Relaxed surfaces of BiSc3B4O12 (R3)

Miller indices refer to the conventional cell with roughly a = 9.8 Å, c = 7.9 Å. A slab's termination, or an adsorbate's site, needn't be the most stable one. Unless it was free, the lattice is the bulk crystal's, which may come from another functional.

A (10-11) slab (8 B, 2 Bi, 24 O and 6 Sc atoms), relaxed in r2SCAN with the first 19 atoms held:
40
Lattice="6.2494 0 0 -1.458 6.0769 0 0 0 25.6058" pbc="T T F"
O 0.164 4.947 10.668
O 5.558 0.589 10.923
B 4.415 1.328 10.911
Sc 1.311 0.901 11.158
Bi 3.323 4.215 11.181
O 1.364 3.007 11.304
B 0.261 3.84 11.469
O 3.368 0.977 11.723
O -0.724 3.565 12.367
O 1.248 0.56 13.239
O 2.177 4.739 13.438
Sc 3.294 0.639 13.806
B 0.194 0.246 14.068
O 5.337 1.065 14.114
O 3.315 2.759 14.05
B 2.215 3.573 14.138
Sc 5.361 3.175 14.362
O 1.148 3.148 14.924
O -1.205 5.199 14.862
O 2.789 2.447 7.512
O 5.016 0.539 7.717
Sc 4.681 2.442 8.075
B 1.69 2.12 8.216
O 0.562 2.951 8.213
O 4.801 4.621 8.194
B 3.675 5.426 8.309
Sc 0.543 4.99 8.688
O 1.674 0.952 9.011
O 2.614 4.936 9.12
O 4.274 2.435 10.086
O 2.781 0.562 15.857
O 4.979 3.096 16.411
B 1.355 5.53 16.745
O 2.492 4.715 16.809
Sc 4.586 5.155 16.859
Bi 1.788 2.391 17.036
O 5.717 1.019 17.292
B 4.769 2.009 17.256
O 0.251 5.263 17.475
O 3.645 2.029 18.03

A (10-11) slab (8 B, 2 Bi, 24 O and 6 Sc atoms), relaxed in r2SCAN with the first 19 atoms held:
40
Lattice="6.2494 0 0 -1.458 6.0769 0 0 0 25.5444" pbc="T T F"
O 2.706 2.409 10.621
O 5.093 0.511 10.82
Sc 4.752 2.488 11.188
O 4.773 4.609 11.432
B 1.652 2.096 11.45
O 0.545 2.914 11.496
B 3.673 5.422 11.52
Sc 0.57 5.024 11.744
O 1.711 0.971 12.244
O 2.606 4.998 12.306
O 4.252 2.423 13.239
O 0.164 4.947 13.838
O 5.558 0.589 14.093
B 4.415 1.328 14.082
Sc 1.311 0.901 14.329
Bi 3.323 4.215 14.352
O 1.364 3.007 14.475
B 0.261 3.84 14.64
O 3.368 0.977 14.893
O -0.733 4.421 7.542
O 3.032 0.854 8.071
O 0.751 2.625 8.195
B -0.435 3.3 8.276
Bi 6.247 0 8.644
Sc 2.716 2.76 8.633
O 2.716 4.91 8.708
B 1.637 5.801 8.8
O 4.818 2.812 9.119
O 0.588 5.52 9.709
O -0.765 3.529 15.477
O 1.275 0.559 16.414
O 2.334 4.713 16.572
Sc 3.351 0.627 16.883
B 0.193 0.195 17.252
O 5.338 1.046 17.315
B 2.208 3.533 17.332
O 3.301 2.666 17.359
Sc 5.405 3.234 17.478
O -1.221 5.12 17.937
O 1.062 3.235 17.957
